Relaxed point defects in KSr3Ta2Ir2O12 (P42/n)

Each is one defect in a periodic cell, named by the atoms that it adds and removes. Nearby atoms may have rearranged, and its site needn't be the most stable one. Unless it was free, the lattice is the bulk crystal's, which may come from another functional.

One O vacancy (Ir8K4O47Sr12Ta8, net moment 0.7 μB), relaxed in PBEsol:
79
Lattice="-7.9092 -7.9092 0 0 7.9092 7.9243 -15.8183 15.8183 15.8486" pbc="T T T"
O -4.071 -0.131 1.999
O -9.873 -3.925 3.841
O -3.845 1.961 3.907
Ir -7.907 -0.01 3.987
Ir -3.951 3.952 3.969
O -7.793 -2.005 4.085
O -5.913 0.037 4.133
Sr -5.884 2.001 5.918
O -7.972 3.839 5.929
O -7.994 0.143 6.004
O -3.878 3.813 5.959
K -1.988 5.915 5.95
O -13.842 0.073 7.817
O -5.917 3.874 7.791
O -7.763 5.946 7.84
Ta -15.813 0.005 7.927
Ta -7.912 0.022 7.888
Ta -11.863 3.953 7.923
Ir -7.906 3.959 7.933
Ta -3.952 3.954 7.92
O -4.094 5.918 7.859
Ir -3.951 7.907 7.942
O -11.72 1.989 7.992
O -8.044 1.957 8.078
O -9.899 4.038 8.051
O -1.935 7.827 8.157
Sr -9.933 2.012 9.904
O -15.754 4.044 9.922
O -11.924 4.079 9.896
O -7.837 4.157 9.918
Sr -13.804 5.902 9.918
Sr -9.865 5.943 9.913
Sr -5.942 5.943 9.901
O -11.872 7.77 9.916
O -7.849 7.753 9.939
Sr -9.876 9.863 9.91
K -5.94 9.876 9.911
O -17.786 3.993 11.775
O -15.732 5.932 11.819
O -13.847 7.939 11.843
O -9.902 7.859 11.794
O -11.769 9.869 11.829
O -8.016 9.895 11.842
Ta -15.818 3.954 11.88
Ta -11.87 7.902 11.879
Ir -11.866 11.858 11.889
O -11.978 5.939 11.964
O -5.942 11.834 12.023
Sr -9.918 9.923 13.832
K -17.759 5.968 13.858
Sr -13.886 5.983 13.86
O -11.848 8.032 13.853
Sr -17.755 9.84 13.877
Sr -13.888 9.842 13.855
O -15.884 11.681 13.853
O -11.801 11.74 13.882
Sr -13.812 13.796 13.856
O -15.859 8.112 13.96
O -13.829 11.786 15.726
O -21.779 7.987 15.826
O -12.008 13.826 15.781
O -19.627 9.896 15.92
Ir -15.819 11.865 15.867
O -15.689 13.887 15.9
Ir -11.861 15.815 15.858
O -15.961 9.883 15.978
O -17.808 11.943 15.988
O -9.871 15.736 15.985
K -21.71 9.928 17.815
O -19.842 11.993 17.818
Sr -17.827 13.797 17.843
Ir -15.817 15.812 19.504
O -17.799 15.774 19.568
O -15.906 17.795 19.591
Ta -19.765 15.813 19.804
Ta -15.818 19.756 19.802
O -19.863 13.848 19.883
O -13.852 19.709 19.946
O -19.691 15.943 21.778
